Relaxed crystal structures

InTaF6 (Fm-3m), relaxed in r2SCAN+rVV10:
{"group": "Fm-3m", "cell": {"a": 9.302}, "sites": [["In", "4a", 0, 0, 0], ["Ta", "4b", 0.5, 0.5, 0.5], ["F", "24e", 0.2948, 0, 0]]}

RhTa5O10F8 (P-1), relaxed in r2SCAN+rVV10:
{"group": "P-1", "cell": {"a": 5.28, "b": 5.272, "c": 13.578, "alpha": 90.62, "beta": 89.34, "gamma": 120.96}, "sites": [["Rh", "1a", 0, 0, 0], ["Ta", "2i", 0.3255, 0.6776, 0.1823], ["Ta", "2i", 0.6296, 0.3395, 0.3316], ["Ta", "1b", 0, 0, 0.5], ["F", "2i", 0.0676, 0.3466, 0.0788], ["F", "2i", 0.6506, 0.727, 0.0799], ["F", "2i", 0.2728, 0.9355, 0.0806], ["O", "2i", 0.6026, 0.0071, 0.2491], ["O", "2i", -0.009, 0.5992, 0.249], ["O", "2i", 0.3833, 0.3953, 0.247], ["O", "2i", 0.7417, 0.6637, 0.4183], ["O", "2i", 0.3312, 0.0665, 0.4181], ["F", "2i", 0.9335, 0.2649, 0.4137]]}

Al2RhTa3O6F12 (P-3), relaxed in r2SCAN+rVV10:
{"group": "P-3", "cell": {"a": 5.038, "c": 13.271}, "sites": [["Rh", "1a", 0, 0, 0], ["Al", "2d", "1/3", "2/3", 0.1604], ["Ta", "2d", "2/3", "1/3", 0.342], ["Ta", "1b", 0, 0, 0.5], ["F", "6g", 0.0611, 0.3517, 0.0834], ["F", "6g", 0.5934, -0.0093, 0.2371], ["O", "6g", 0.7089, 0.6701, 0.4114]]}

Sc2RhTa3O6F12 (P-3), relaxed in r2SCAN+rVV10:
{"group": "P-3", "cell": {"a": 5.236, "c": 13.762}, "sites": [["Rh", "1a", 0, 0, 0], ["Sc", "2d", "1/3", "2/3", 0.1653], ["Ta", "2d", "2/3", "1/3", 0.3519], ["Ta", "1b", 0, 0, 0.5], ["F", "6g", 0.0436, 0.3278, 0.0823], ["F", "6g", 0.6052, 0.0142, 0.249], ["O", "6g", 0.7289, 0.6703, 0.4162]]}

CoSc2Ta3O6F12 (P-3), relaxed in r2SCAN+rVV10:
{"group": "P-3", "cell": {"a": 5.284, "c": 13.629}, "sites": [["Co", "1a", 0, 0, 0], ["Sc", "2d", "1/3", "2/3", 0.163], ["Ta", "2d", "2/3", "1/3", 0.351], ["Ta", "1b", 0, 0, 0.5], ["F", "6g", 0.0626, 0.3249, 0.0786], ["F", "6g", 0.5973, 0.0147, 0.2471], ["O", "6g", 0.7359, 0.6702, 0.4157]]}

In2RhTa3O6F12 (P-3), relaxed in r2SCAN+rVV10:
{"group": "P-3", "cell": {"a": 5.182, "c": 13.887}, "sites": [["Rh", "1a", 0, 0, 0], ["In", "2d", "1/3", "2/3", 0.1644], ["Ta", "2d", "2/3", "1/3", 0.3528], ["Ta", "1b", 0, 0, 0.5], ["F", "6g", 0.013, 0.3198, 0.0812], ["F", "6g", 0.6268, 0.0196, 0.2506], ["O", "6g", 0.7209, 0.6702, 0.4168]]}

Y2RhTa3O6F12 (P-3), relaxed in r2SCAN+rVV10:
{"group": "P-3", "cell": {"a": 5.299, "c": 14.226}, "sites": [["Rh", "1a", 0, 0, 0], ["Y", "2d", "1/3", "2/3", 0.1672], ["Ta", "2d", "2/3", "1/3", 0.3584], ["Ta", "1b", 0, 0, 0.5], ["F", "6g", 0.0122, 0.3085, 0.081], ["F", "6g", 0.6202, 0.0272, 0.2577], ["O", "6g", 0.7345, 0.6703, 0.4196]]}

CoAl2Ta3O6F12 (P-3), no spin, relaxed in r2SCAN+rVV10:
{"group": "P-3", "cell": {"a": 5.001, "c": 13.14}, "sites": [["Co", "1a", 0, 0, 0], ["Al", "2d", "1/3", "2/3", 0.1542], ["Ta", "2d", "2/3", "1/3", 0.34], ["Ta", "1b", 0, 0, 0.5], ["F", "6g", 0.071, 0.3364, 0.0778], ["F", "6g", 0.5892, -0.0073, 0.2325], ["O", "6g", 0.7045, 0.6706, 0.4101]]}

ScAlRhTa3O6F12 (P3), relaxed in r2SCAN+rVV10:
{"group": "P3", "cell": {"a": 5.119, "c": 13.562}, "sites": [["Rh", "1a", 0, 0, -0.0051], ["Sc", "1b", "1/3", "2/3", 0.1677], ["Ta", "1c", "2/3", "1/3", 0.3588], ["Ta", "1a", 0, 0, 0.5105], ["Ta", "1b", "1/3", "2/3", 0.6642], ["Al", "1c", "2/3", "1/3", 0.8403], ["F", "3d", 0.0439, 0.3299, 0.0799], ["F", "3d", 0.6199, 0.0154, 0.2531], ["O", "3d", 0.7136, 0.6707, 0.4246], ["O", "3d", 0.2809, 0.3303, 0.5966], ["F", "3d", 0.4135, 0.0106, 0.7653], ["F", "3d", 0.937, 0.6477, 0.9145]]}

ScAlRhTa3O6F12 (P-1), relaxed in r2SCAN+rVV10:
{"group": "P-1", "cell": {"a": 7.347, "b": 7.42, "c": 7.73, "alpha": 90.07, "beta": 90.06, "gamma": 120.02}, "sites": [["Sc", "1d", 0.5, 0, 0], ["Rh", "1c", 0, 0.5, 0], ["Al", "1e", 0.5, 0.5, 0], ["Ta", "1f", 0.5, 0, 0.5], ["Ta", "1g", 0, 0.5, 0.5], ["Ta", "1h", 0.5, 0.5, 0.5], ["F", "2i", 0.2233, 0.4236, -0.0301], ["F", "2i", 0.4315, 0.2326, 0.0165], ["F", "2i", 0.1986, 0.7937, -0.0524], ["O", "2i", 0.2103, 0.4214, 0.53], ["O", "2i", 0.4214, 0.2111, 0.4822], ["O", "2i", 0.2132, 0.7853, 0.5477], ["F", "2i", 0.4718, 0.5117, 0.236], ["F", "2i", 0.4407, 0.9345, 0.2487], ["F", "2i", 0.0788, 0.5549, 0.2465]]}
